Relaxed point defects in Zn2TiO4 (P4322)

Each is one defect in a periodic cell, named by the atoms that it adds and removes. Nearby atoms may have rearranged, and its site needn't be the most stable one. Unless it was free, the lattice is the bulk crystal's, which may come from another functional.

One interstitial S atom (O64STi16Zn32), loosely relaxed in r2SCAN:
113
Lattice="5.9994 5.9994 -8.38 5.9994 -5.9994 -8.38 -5.9994 5.9994 -8.38" pbc="T T T"
Zn 4.424 7.545 -21.958
O 7.586 3.099 -21.081
Zn 5.996 4.653 -20.989
O 4.376 5.891 -20.951
O 4.484 3.175 -20.852
Ti 2.993 4.571 -20.908
O 3.11 4.47 -18.99
O 3.277 1.804 -18.88
Ti 4.703 3.047 -18.92
O 5.908 4.52 -18.882
O 5.92 1.619 -18.826
Zn 4.529 6.022 -18.839
O 9.057 1.619 -18.706
O 3.086 7.592 -18.689
Zn 1.49 9.948 -18.095
Zn 1.526 4.46 -17.818
Ti 3.02 1.61 -16.873
O 4.418 2.977 -16.924
Ti 8.867 1.444 -16.806
O 10.201 0.127 -16.734
O 4.344 0.19 -16.749
O 7.478 0.158 -16.743
Zn 5.933 1.473 -16.706
O 1.621 6.083 -16.741
O 4.452 6.135 -16.728
Zn 0.004 7.375 -16.726
Ti 3.027 7.379 -16.703
O 1.515 2.86 -16.617
O 7.533 2.94 -16.598
O 1.565 8.753 -16.599
Zn 4.497 4.495 -15.664
O 8.882 1.611 -14.804
O 2.951 1.683 -14.828
O 2.924 7.577 -14.771
Zn 7.457 -0.005 -14.655
O 0.15 4.432 -14.662
O 0.112 10.378 -14.659
O 6.139 1.592 -14.635
Ti 1.455 3.04 -14.599
Ti 7.439 2.989 -14.628
O 6.144 4.415 -14.62
Zn 1.467 6.011 -14.637
O 0.147 7.567 -14.625
Ti 1.407 9.013 -14.645
O 2.911 -1.612 -14.494
O 8.869 -1.586 -14.507
Zn 1.7 0.138 -14.488
O 0.158 1.651 -14.493
O 2.908 4.436 -14.498
Zn 4.488 1.513 -13.598
Zn -1.508 7.541 -13.576
O 7.596 -2.917 -12.673
O 1.593 3.113 -12.667
O 7.608 3.077 -12.681
Zn 5.984 -1.445 -12.554
O 7.563 -0.153 -12.571
O 4.393 -0.145 -12.561
Ti -2.983 4.577 -12.573
Zn 5.984 4.556 -12.585
Ti 3.012 -1.484 -12.522
O 1.608 -0.124 -12.537
Zn -0.007 4.554 -12.548
Ti 3.013 4.589 -12.522
O 1.573 5.848 -12.543
O -1.586 5.876 -12.53
O 4.401 5.867 -12.535
O 4.397 -2.893 -12.426
O -1.56 3.115 -12.422
O 4.355 3.079 -12.431
Zn 1.507 1.53 -11.492
Zn 7.525 1.475 -11.518
Zn 1.53 7.516 -11.545
O 3.08 -1.578 -10.595
O -2.885 4.35 -10.633
O 3.086 4.416 -10.578
O 5.816 4.35 -10.576
O 5.767 -4.4 -10.544
Ti 4.578 -3.016 -10.458
O 5.848 -1.588 -10.46
Zn 4.523 -0.014 -10.456
O 5.858 1.579 -10.464
Ti 4.514 2.944 -10.48
Ti -1.413 3.003 -10.453
O -0.138 1.596 -10.447
O -0.163 4.437 -10.434
Zn -1.481 6.03 -10.443
Zn 4.587 5.968 -10.387
O 3.079 1.58 -10.316
O -4.109 6.426 -9.487
Zn 1.521 -1.477 -9.4
Zn 1.505 4.487 -9.398
O 4.363 -3.066 -8.491
O -1.6 2.906 -8.496
O 4.41 2.908 -8.518
O 4.406 0.154 -8.367
O 1.598 0.164 -8.339
Zn 0.008 1.477 -8.349
Ti 2.995 1.465 -8.321
S -4.927 5.702 -8.264
O 1.591 2.914 -8.214
Zn 5.746 -4.396 -8.089
Zn 4.479 -1.484 -7.31
Zn -1.544 4.507 -7.343
Zn 4.428 4.47 -7.311
O 2.922 1.605 -6.391
Zn 1.457 0.005 -6.262
O 0.149 1.584 -6.256
O 0.117 4.404 -6.269
Ti 1.415 3.012 -6.231
O 2.909 -1.586 -6.134
Zn -1.507 1.517 -5.207
O 1.602 -0.15 -4.178
Zn 1.532 1.474 -3.055

One interstitial S atom (O64STi16Zn32, charge +2), loosely relaxed in r2SCAN:
113
Lattice="5.9994 5.9994 -8.38 5.9994 -5.9994 -8.38 -5.9994 5.9994 -8.38" pbc="T T T"
Zn 4.485 7.469 -22.013
O 7.564 3.085 -21.047
Zn 5.986 4.578 -20.864
O 4.402 5.86 -20.919
O 4.45 3.087 -20.815
O 3.099 4.361 -19.042
O 5.872 1.582 -18.861
Ti 4.573 2.966 -18.866
O 5.791 4.452 -18.761
Zn 4.454 6.013 -18.832
O 3.087 1.577 -18.716
O 9.093 1.559 -18.724
O 3.2 7.68 -18.723
Zn 1.506 3.908 -18.077
Zn 7.506 4.475 -17.785
O 1.504 6.554 -17.305
O 4.401 2.836 -16.902
O 1.604 0.071 -16.762
O 4.454 0.104 -16.788
O 10.397 0.122 -16.774
Zn 6.018 1.441 -16.763
Ti 9.003 1.431 -16.762
Ti 2.971 7.987 -16.79
O 7.593 0.143 -16.742
Zn -0.015 1.348 -16.732
Ti 3.006 1.34 -16.725
O 1.536 2.69 -16.589
O 7.603 2.895 -16.61
O 3.79 5.911 -16.632
O 1.561 9.122 -16.636
S 2.235 5.443 -16.444
Zn 4.609 4.216 -15.595
O 2.882 7.732 -14.881
O 2.93 1.475 -14.784
O 8.919 1.57 -14.798
Zn 7.457 -0.014 -14.659
O 6.153 1.595 -14.653
O 0.205 4.379 -14.699
O 0.134 7.639 -14.685
Zn 1.47 -0.023 -14.638
O 0.144 1.508 -14.624
Ti 1.425 2.917 -14.614
Ti 7.493 2.944 -14.634
O 6.216 4.412 -14.636
O 0.108 10.436 -14.618
O 2.906 -1.572 -14.48
O 3.008 4.142 -14.477
Ti 1.41 9.098 -14.539
Zn 1.368 6.145 -14.444
Zn 4.465 7.525 -13.659
Zn 4.497 1.489 -13.599
Zn -1.54 7.526 -13.611
O 1.559 3.055 -12.676
O 7.658 3.076 -12.699
Zn 6.017 -1.471 -12.562
Ti 9.018 -1.433 -12.597
O 7.607 -0.153 -12.559
Zn 0.045 4.543 -12.586
Ti 3.054 4.493 -12.581
Zn 6.02 4.536 -12.586
O -1.536 5.846 -12.593
O 1.627 5.838 -12.562
O 4.4 5.839 -12.648
Ti 3.03 -1.401 -12.498
O 1.579 -0.173 -12.508
O 4.433 -0.153 -12.527
O -1.514 3.08 -12.489
O 4.376 -2.929 -12.436
O 4.422 3.066 -12.434
Zn 1.513 1.491 -11.483
Zn 7.551 1.493 -11.48
Zn 1.524 7.486 -11.5
O 3.102 -1.603 -10.577
Ti -1.357 3.032 -10.632
O -2.84 4.397 -10.648
O 3.102 4.403 -10.633
O 5.862 -4.435 -10.491
Ti 4.54 -3.059 -10.486
O 5.849 -1.64 -10.505
O 5.838 1.632 -10.528
Ti 4.566 2.994 -10.483
O -0.082 4.407 -10.494
O 5.844 4.434 -10.543
Zn -1.429 5.993 -10.487
Zn 4.517 5.985 -10.512
Zn 4.63 -0.014 -10.427
O -0.151 1.538 -10.404
O 3.101 1.583 -10.322
Zn -4.487 4.592 -9.595
Zn 1.561 4.505 -9.424
O 4.416 -3.123 -8.527
O 4.404 2.926 -8.517
O -1.492 2.986 -8.494
O 4.426 0.147 -8.365
O 1.548 0.17 -8.396
Ti 2.994 1.416 -8.394
Zn 0.099 1.631 -8.425
Zn 5.894 1.592 -8.309
O 1.643 2.94 -8.232
Zn 4.523 -1.547 -7.354
Zn 4.475 4.49 -7.332
Zn -1.487 4.565 -7.241
O 0.105 1.587 -6.371
O 2.891 1.566 -6.417
Zn 1.445 0.007 -6.317
Ti 1.451 2.981 -6.26
O 2.946 -1.598 -6.162
O 0.163 4.405 -6.243
O 2.91 4.389 -6.146
Ti 3.019 -1.407 -4.252
O 1.601 3.057 -4.326
O 1.617 -0.154 -4.211
Zn 1.526 1.475 -3.152

One interstitial S atom (O64STi16Zn32, charge +4), loosely relaxed in r2SCAN:
113
Lattice="5.9994 5.9994 -8.38 5.9994 -5.9994 -8.38 -5.9994 5.9994 -8.38" pbc="T T T"
Zn 4.512 7.416 -21.925
O 7.574 3.149 -21.06
Ti 3.05 4.57 -20.978
Zn 6.031 4.572 -20.882
O 4.451 5.836 -20.885
O 4.439 3.092 -20.797
O 3.127 4.405 -19.003
Ti 4.632 3.024 -18.851
O 5.84 1.568 -18.829
O 9.073 1.587 -18.751
O 5.877 4.423 -18.796
Zn 4.49 5.984 -18.783
O 3.062 1.591 -18.724
O 3.076 7.613 -18.661
Zn 1.491 3.927 -18.223
O 4.39 2.899 -16.887
O 10.393 0.135 -16.798
Ti 3.021 1.403 -16.839
Ti 8.959 1.41 -16.814
O 1.579 0.148 -16.722
O 4.417 0.147 -16.748
O 7.573 0.143 -16.729
Zn 5.988 1.485 -16.743
O 4.322 6.167 -16.723
Ti 3.137 7.674 -16.714
Zn -0.011 7.874 -16.702
O 1.627 2.864 -16.618
O 7.598 2.902 -16.612
O 1.626 8.953 -16.617
S 0.053 5.109 -16.499
O 1.26 6.059 -16.55
Zn 4.425 4.492 -15.724
O 0.047 4.662 -14.978
O 2.918 1.605 -14.764
O 9.01 1.685 -14.831
O 2.93 7.657 -14.793
Zn 7.499 -0.001 -14.659
Zn 1.402 0.052 -14.66
O 6.17 1.552 -14.664
O 0.072 1.777 -14.7
Ti 1.633 2.927 -14.666
O 6.102 4.406 -14.672
O 0.124 10.472 -14.671
Ti 7.366 3.009 -14.649
O 0.167 7.674 -14.617
Ti 1.416 9.112 -14.596
O 2.899 -1.551 -14.528
O 8.907 -1.594 -14.524
O 2.817 4.474 -14.523
Zn 1.617 6.237 -14.396
Zn 4.536 1.528 -13.626
Zn -1.511 7.505 -13.601
O 7.573 3.086 -12.695
O 1.493 3.154 -12.734
Ti 3.008 -1.384 -12.581
Zn 5.989 -1.394 -12.645
O 1.579 -0.088 -12.601
O 4.414 -0.111 -12.614
O 7.636 -0.14 -12.583
Zn 5.982 4.561 -12.595
O -1.573 5.823 -12.579
O 4.381 5.855 -12.573
O 4.349 -2.901 -12.48
O -1.564 3.093 -12.465
Ti 2.993 4.58 -12.506
O 1.554 5.873 -12.478
O 4.357 3.095 -12.447
Zn 0.015 4.583 -12.439
Zn 1.511 1.536 -11.512
Zn 7.528 1.503 -11.516
Zn 1.478 7.579 -11.498
O 5.828 -1.595 -10.662
O 3.124 -1.547 -10.624
Zn 4.54 0.042 -10.567
Ti -1.424 2.972 -10.56
O -2.906 4.403 -10.607
O 3.062 4.376 -10.608
O 5.867 -4.392 -10.51
Ti 4.515 -3.022 -10.548
Ti 4.596 2.996 -10.53
O 5.85 4.409 -10.49
Zn -1.464 5.999 -10.475
Zn 4.557 6.004 -10.478
O -0.149 1.579 -10.432
O 5.866 1.601 -10.444
O -0.178 4.397 -10.422
O 3.131 1.541 -10.316
Zn 1.576 -1.514 -9.403
Zn -4.479 4.529 -9.442
Zn 1.484 4.537 -9.431
O 4.424 -3.14 -8.595
O -1.561 2.948 -8.481
O 4.361 2.943 -8.524
Zn 5.988 -4.59 -8.411
O 1.668 0.155 -8.388
Zn -0.005 1.35 -8.365
Ti 2.847 1.654 -8.393
O 4.845 0.024 -8.27
O 1.554 2.934 -8.266
Zn -1.495 4.544 -7.281
Zn 4.461 4.531 -7.326
Zn 4.315 -2.473 -6.824
O 2.939 1.617 -6.46
Zn 1.506 -0.021 -6.335
O 0.169 1.56 -6.31
O 0.169 4.395 -6.283
Ti 1.427 2.976 -6.183
O 2.843 -1.572 -6.103
Zn -1.473 1.52 -5.234
O 1.615 3.073 -4.308
O 1.565 -0.146 -4.213
Ti 2.944 -1.409 -4.141
Zn 1.504 1.468 -3.172

One interstitial S atom (O64STi16Zn32, charge -1, atomic moments summing to 0.8 μB), loosely relaxed in r2SCAN:
113
Lattice="5.9994 5.9994 -8.38 5.9994 -5.9994 -8.38 -5.9994 5.9994 -8.38" pbc="T T T"
O 7.627 3.109 -21.049
Zn 5.998 4.562 -20.953
Ti 3.011 4.574 -20.942
O 4.416 5.872 -20.926
O 4.431 3.115 -20.811
O 3.132 4.357 -19.017
Ti 4.592 3.005 -18.857
O 3.222 7.763 -18.854
O 5.864 1.586 -18.841
O 5.863 4.423 -18.844
Zn 4.548 6.014 -18.83
O 3.103 1.6 -18.711
O 9.088 1.556 -18.705
Zn 1.526 4.315 -17.908
O 1.938 6.293 -17.631
O 4.413 2.917 -16.89
Ti 3.028 7.519 -16.866
O 1.633 0.12 -16.788
O 4.426 6.181 -16.754
O 10.402 0.122 -16.748
O 4.445 0.158 -16.746
O 7.589 0.153 -16.737
Zn 0.019 1.386 -16.748
Ti 3.018 1.435 -16.732
Ti 9.01 1.43 -16.727
Zn 6.013 1.473 -16.741
O 1.588 2.836 -16.594
O 7.595 2.915 -16.603
O 1.572 8.914 -16.623
S 0.457 5.642 -16.249
Zn 4.45 4.509 -15.728
O 2.913 7.596 -14.853
O 2.939 1.542 -14.784
O 8.923 1.599 -14.783
Zn 1.538 -0.042 -14.675
O 0.182 1.43 -14.659
O 6.102 4.392 -14.651
O 0.165 10.45 -14.671
Zn 7.475 0.014 -14.641
O 6.149 1.577 -14.644
Ti 1.377 2.941 -14.617
Ti 7.41 3.011 -14.637
Ti 1.429 9.024 -14.609
O 2.949 -1.574 -14.498
O 8.91 -1.587 -14.518
O 2.876 4.384 -14.517
Zn 1.632 6.139 -14.461
O -0.085 4 -14.415
O 0.127 7.779 -14.435
Zn -1.477 1.534 -13.612
Zn 4.497 1.49 -13.597
Zn -1.601 7.54 -13.596
Zn 4.464 7.501 -13.606
O 7.611 -2.909 -12.694
O 1.659 3.058 -12.673
O 7.569 3.085 -12.678
Zn 5.995 -1.47 -12.586
Ti 3.002 4.499 -12.576
O 4.396 5.833 -12.583
O -1.63 5.882 -12.581
Ti 3.016 -1.439 -12.534
O 1.599 -0.17 -12.535
O 4.423 -0.138 -12.51
O 7.596 -0.147 -12.549
Zn 5.997 4.54 -12.539
Zn -0.015 4.633 -12.543
O 1.596 5.862 -12.532
O 4.393 -2.935 -12.436
O -1.61 3.124 -12.442
O 4.413 3.092 -12.433
Zn 1.521 1.484 -11.533
Zn 1.517 7.537 -11.49
Zn 7.531 1.481 -11.446
O 3.075 -1.649 -10.605
O 3.085 4.42 -10.61
O -2.899 4.471 -10.616
O 5.855 -4.445 -10.468
Ti 4.547 -3.038 -10.476
O 5.842 -1.651 -10.55
O -0.113 1.617 -10.501
O 5.796 1.608 -10.504
Ti -1.354 3.026 -10.536
Ti 4.509 2.99 -10.484
O -0.106 4.495 -10.516
Zn -1.483 6.018 -10.456
Zn 4.525 5.989 -10.48
Zn 4.588 -0.034 -10.426
O 5.829 4.397 -10.445
O 3.056 1.65 -10.348
Zn -4.477 4.488 -9.458
Zn 1.522 -1.479 -9.386
Zn 1.513 4.51 -9.418
O -1.562 2.972 -8.556
O 4.417 -3.139 -8.521
O 3.93 -0.051 -8.513
O 4.364 2.882 -8.483
O 1.387 0.186 -8.356
Ti 2.887 1.403 -8.407
Zn 5.958 1.743 -8.392
Zn -0.066 1.534 -8.34
O 1.515 2.952 -8.225
Zn 4.416 -1.575 -7.312
Zn -1.501 4.506 -7.323
Zn 4.486 4.481 -7.305
O 2.869 1.589 -6.438
Zn 1.404 0.001 -6.281
Ti 1.426 3.007 -6.276
O 0.147 4.436 -6.256
O 0.129 1.622 -6.227
O 2.846 -1.583 -6.134
Ti 2.983 -1.437 -4.167
O 1.555 -0.144 -4.187
Zn 1.522 1.509 -3.133

One interstitial S atom (O64STi16Zn32, charge +1, atomic moments summing to 0.8 μB), loosely relaxed in r2SCAN:
113
Lattice="5.9994 5.9994 -8.38 5.9994 -5.9994 -8.38 -5.9994 5.9994 -8.38" pbc="T T T"
Zn 4.436 7.55 -21.965
Zn 5.988 4.615 -20.97
O 4.385 5.881 -20.957
O 4.453 3.136 -20.844
O 3.108 4.448 -19.001
Ti 4.658 3.028 -18.949
O 5.888 4.476 -18.875
O 5.893 1.605 -18.823
O 3.212 1.75 -18.797
Zn 4.53 6.012 -18.847
O 9.087 1.603 -18.705
O 3.078 7.601 -18.697
Zn 1.473 9.864 -18.186
Zn 1.529 4.467 -17.824
O 4.435 2.996 -16.904
O 7.561 0.152 -16.751
Ti 8.909 1.483 -16.787
Ti 3.104 1.673 -16.79
O 4.364 0.205 -16.727
O 10.353 0.199 -16.718
Zn 5.987 1.455 -16.74
O 1.623 6.087 -16.748
O 4.451 6.143 -16.746
Zn 0.007 7.382 -16.73
Ti 3.026 7.39 -16.716
O 1.54 2.857 -16.628
O 7.557 2.927 -16.611
O 1.566 8.769 -16.605
Zn 4.508 4.533 -15.655
O 2.929 1.649 -14.826
O 8.887 1.618 -14.798
O 2.924 7.573 -14.779
Zn 7.455 -0.004 -14.67
O 6.137 1.592 -14.66
O 0.138 4.439 -14.669
O 0.134 1.665 -14.567
Ti 7.439 2.987 -14.617
Ti 1.424 3.069 -14.588
O 6.152 4.421 -14.625
Zn 1.482 6.005 -14.644
O 0.147 7.537 -14.631
Ti 1.405 8.976 -14.627
O 0.075 10.31 -14.634
O 2.884 -1.606 -14.499
O 8.868 -1.581 -14.517
O 2.908 4.424 -14.511
Zn 1.617 0.183 -14.417
Zn 4.495 1.51 -13.6
Zn -1.514 7.526 -13.603
O 7.589 -2.911 -12.684
O 1.576 3.101 -12.682
O 7.604 3.08 -12.685
O 1.591 9.082 -12.691
Zn 5.98 -1.444 -12.569
O 7.561 -0.151 -12.58
O 4.387 -0.147 -12.565
Ti -2.976 4.594 -12.578
Zn 5.989 4.573 -12.594
Ti 3.009 -1.483 -12.534
Ti 8.982 -1.419 -12.549
O 1.589 -0.137 -12.505
Zn -0.003 4.574 -12.531
Ti 3.024 4.59 -12.53
O 1.578 5.844 -12.549
O -1.585 5.882 -12.529
O 4.402 5.878 -12.539
O 4.406 -2.903 -12.422
O -1.556 3.123 -12.426
O 4.35 3.083 -12.445
Zn 1.503 1.535 -11.478
Zn 7.525 1.471 -11.529
Zn 1.53 7.5 -11.521
O 3.081 -1.588 -10.603
O -2.887 4.366 -10.635
O 3.086 4.421 -10.591
O 5.806 4.378 -10.589
Ti 4.576 -2.989 -10.469
O 5.851 -1.575 -10.471
Zn 4.526 0 -10.465
O 5.867 1.603 -10.468
Ti -1.413 3.006 -10.459
Ti 4.507 2.956 -10.481
O 5.828 -4.381 -10.435
O -0.147 1.592 -10.449
O -0.165 4.441 -10.428
Zn -1.504 6.021 -10.425
Zn 4.574 5.996 -10.404
O 3.084 1.587 -10.33
Zn 1.515 -1.485 -9.408
Zn 1.509 4.485 -9.407
O -4.142 6.292 -9.24
O 4.346 -3.018 -8.506
O -1.605 2.911 -8.5
O 4.401 2.922 -8.53
O 1.599 0.162 -8.356
O 4.41 0.166 -8.38
Zn 0.011 1.48 -8.356
Ti 2.991 1.464 -8.331
Zn 5.818 -4.308 -8.206
O 1.59 2.915 -8.224
S -4.983 5.533 -8.143
Zn 4.464 -1.46 -7.309
Zn -1.555 4.505 -7.339
Zn 4.412 4.486 -7.33
O 2.916 1.604 -6.403
Zn 1.461 0.012 -6.265
O 0.145 1.584 -6.263
O 0.115 4.408 -6.279
Ti 1.407 3.011 -6.246
O 2.901 -1.577 -6.132
Zn -1.512 1.521 -5.222
O 1.605 -0.134 -4.164
Zn 1.533 1.5 -3.063

One interstitial S atom (O64STi16Zn32, charge +3, atomic moments summing to 0.8 μB), loosely relaxed in r2SCAN:
113
Lattice="5.9994 5.9994 -8.38 5.9994 -5.9994 -8.38 -5.9994 5.9994 -8.38" pbc="T T T"
O 7.544 3.105 -21.09
Ti 3.032 4.609 -20.984
Zn 5.981 4.568 -20.939
O 4.423 5.888 -20.934
O 4.436 3.095 -20.823
O 3.123 4.405 -19.012
Ti 4.607 3.024 -18.872
O 5.831 1.573 -18.835
O 5.85 4.425 -18.841
Zn 4.5 6.001 -18.801
O 3.052 1.579 -18.739
O 9.083 1.574 -18.723
O 3.089 7.609 -18.646
Zn 1.476 3.807 -18.319
Zn 7.493 4.49 -17.788
Zn 1.512 10.462 -17.8
O 4.38 2.908 -16.908
O 4.419 0.147 -16.754
O 7.575 0.163 -16.752
O 10.41 0.169 -16.759
Ti 3.013 1.381 -16.848
O 1.58 0.122 -16.734
Ti 8.97 1.44 -16.729
Zn 5.986 1.49 -16.745
O 4.473 6.212 -16.721
Ti 3.183 7.642 -16.694
O 1.616 2.832 -16.648
O 7.591 2.925 -16.597
S 0.595 5.347 -16.571
O 1.58 8.83 -16.629
O 2.004 5.873 -16.502
Zn 4.447 4.507 -15.738
O 0.23 4.701 -15.203
O 2.934 1.608 -14.78
O 8.907 1.599 -14.8
O 2.986 7.689 -14.761
Zn 1.397 0.027 -14.676
Zn 7.464 -0.001 -14.658
O 6.132 1.558 -14.659
O 0.149 1.707 -14.669
Ti 1.638 2.921 -14.676
O 0.201 7.564 -14.651
O 0.116 10.418 -14.701
Ti 7.378 2.982 -14.62
O 6.084 4.374 -14.623
Ti 1.442 9.095 -14.629
O 2.877 -1.565 -14.539
O 8.895 -1.574 -14.52
O 2.892 4.428 -14.466
Zn 1.728 6.256 -14.294
Zn -1.506 1.529 -13.637
Zn 4.514 1.505 -13.597
Zn -1.498 7.504 -13.614
O 7.607 -2.902 -12.67
O 7.588 3.066 -12.676
O 1.48 3.158 -12.748
Zn 5.977 -1.407 -12.621
O 1.551 -0.118 -12.613
O 4.376 -0.126 -12.564
O -1.542 5.803 -12.607
O 4.325 -2.901 -12.466
Ti 2.981 -1.4 -12.549
O 7.605 -0.131 -12.546
Ti 3.032 4.541 -12.479
Zn 5.993 4.522 -12.539
O 4.391 5.845 -12.538
O -1.568 3.102 -12.439
O 4.358 3.063 -12.407
Zn 0.038 4.562 -12.418
O 1.578 5.852 -12.424
Zn 1.481 1.531 -11.551
Zn 7.51 1.506 -11.463
Zn 1.494 7.572 -11.463
O 3.049 -1.586 -10.621
O 5.787 -1.626 -10.632
O -2.912 4.418 -10.618
O 3.077 4.387 -10.574
O 5.864 -4.392 -10.491
Ti 4.48 -3.065 -10.545
Zn 4.498 -0.004 -10.47
O -0.161 1.596 -10.474
Ti -1.427 2.984 -10.543
Ti 4.547 2.96 -10.463
O 5.842 4.379 -10.469
Zn -1.456 5.992 -10.478
O 5.85 1.556 -10.369
O -0.166 4.402 -10.408
Zn 4.562 5.974 -10.425
O 3.052 1.612 -10.35
Zn 1.499 4.495 -9.38
O 4.404 -3.09 -8.564
O -1.563 2.982 -8.48
O 4.336 2.95 -8.505
Zn 5.974 -4.536 -8.352
O 1.557 0.134 -8.354
O 4.268 0.149 -8.402
Zn 0.037 1.469 -8.391
Ti 2.901 1.48 -8.38
Zn 5.856 1.723 -8.258
O 1.54 2.912 -8.219
Zn 4.107 -1.554 -7.48
Zn -1.491 4.55 -7.27
Zn 4.436 4.527 -7.334
O 2.912 1.612 -6.421
Zn 1.399 -0.029 -6.291
O 0.153 4.415 -6.251
O 0.165 1.582 -6.245
Ti 1.44 2.977 -6.22
O 2.83 -1.588 -6.118
Zn -1.453 1.513 -5.187
Ti 2.98 -1.432 -4.172
O 1.573 -0.173 -4.201
Zn 1.493 1.459 -3.207

One interstitial Be atom (BeO64Ti16Zn32, charge +2), loosely relaxed in r2SCAN:
113
Lattice="5.9994 5.9994 -8.38 5.9994 -5.9994 -8.38 -5.9994 5.9994 -8.38" pbc="T T T"
O 6.135 4.626 -23.208
O 7.518 3.134 -21.118
Zn 5.987 4.585 -21.005
O 4.415 5.849 -20.951
O 4.421 3.098 -20.813
O 3.103 4.408 -18.987
Ti 4.602 3.013 -18.885
Zn 4.544 6.003 -18.856
O 5.872 1.577 -18.831
O 5.853 4.406 -18.832
O 9.137 1.516 -18.691
O 3.076 1.573 -18.705
O 3.087 7.594 -18.707
Zn 7.501 4.454 -17.776
Zn 1.521 4.571 -17.837
O 4.414 2.885 -16.898
Zn 6.046 1.408 -16.777
Ti 3.062 1.484 -16.782
Ti 2.993 7.449 -16.776
O 4.375 0.133 -16.749
O 7.684 0.118 -16.746
O 1.418 0.19 -16.668
Ti 9.056 1.44 -16.696
O 4.378 6.147 -16.738
O 1.556 6.178 -16.728
O 10.631 0.137 -16.592
O 7.66 2.861 -16.625
O 1.67 2.998 -16.622
O 1.581 8.949 -16.648
Be 0.023 0.02 -15.698
Zn 4.471 4.474 -15.714
O 0.193 1.405 -14.752
O 8.952 1.589 -14.783
O 3.007 1.68 -14.806
O 2.861 7.661 -14.801
Zn 7.472 -0.014 -14.657
O 6.179 1.559 -14.701
Ti 7.444 3.001 -14.651
O 0.132 4.375 -14.675
O 6.146 4.384 -14.688
Zn 1.413 6.053 -14.651
O 0.112 7.683 -14.683
Ti 1.434 9.049 -14.731
Ti 1.485 3.069 -14.648
O 2.903 -1.561 -14.513
O 8.865 -1.591 -14.503
O 2.879 4.417 -14.532
Zn 1.891 0.161 -14.396
Zn -1.457 1.523 -13.604
Zn 4.576 1.523 -13.584
Zn -1.533 7.521 -13.62
Zn 4.453 7.497 -13.65
O 7.585 -2.899 -12.706
O 1.572 3.075 -12.722
O 7.593 3.09 -12.718
Zn 5.993 -1.441 -12.569
O 4.377 -0.16 -12.565
Ti -2.981 4.56 -12.586
Zn 0.006 4.551 -12.554
Zn 6.008 4.559 -12.569
O 4.405 5.85 -12.596
O -1.581 5.858 -12.582
O 1.578 5.871 -12.596
O 4.355 -2.929 -12.454
Ti 2.983 -1.485 -12.514
Ti 8.977 -1.424 -12.546
O 1.591 -0.145 -12.469
O 7.582 -0.141 -12.55
Ti 3.011 4.596 -12.535
O -1.571 3.096 -12.43
O 4.41 3.106 -12.44
Zn 1.499 1.548 -11.468
Zn 7.536 1.533 -11.527
Zn 1.532 7.531 -11.525
O 5.857 -4.415 -10.58
O 3.073 -1.651 -10.595
O -2.904 4.423 -10.619
O 3.098 4.42 -10.616
Ti 4.522 -3.023 -10.536
O 5.839 -1.62 -10.483
Zn 4.544 -0.011 -10.474
O -0.164 1.591 -10.452
O 5.859 1.577 -10.504
Ti -1.431 3.02 -10.46
Ti 4.584 2.968 -10.504
O -0.139 4.419 -10.459
O 5.852 4.413 -10.475
Zn -1.457 6.004 -10.49
Zn 4.579 5.978 -10.419
O 3.096 1.589 -10.345
Zn -4.473 4.542 -9.439
Zn 1.526 4.468 -9.421
Zn 6.156 -4.134 -8.648
O 4.443 -3.096 -8.533
O -1.603 2.912 -8.509
O 4.412 2.86 -8.548
O 1.571 0.128 -8.385
O 4.401 0.13 -8.401
Zn -0.019 1.443 -8.374
Ti 2.977 1.407 -8.39
Zn 5.979 1.462 -8.393
O 1.588 2.897 -8.238
Zn 4.47 -1.509 -7.346
Zn 4.313 4.31 -7.34
Zn -1.513 4.471 -7.322
O 2.901 1.592 -6.432
Zn 1.456 -0.012 -6.293
O 0.127 1.571 -6.285
Ti 1.4 2.98 -6.278
O 0.131 4.405 -6.269
O 2.912 -1.6 -6.158
O 1.597 -0.16 -4.214
Zn 1.552 1.505 -3.202
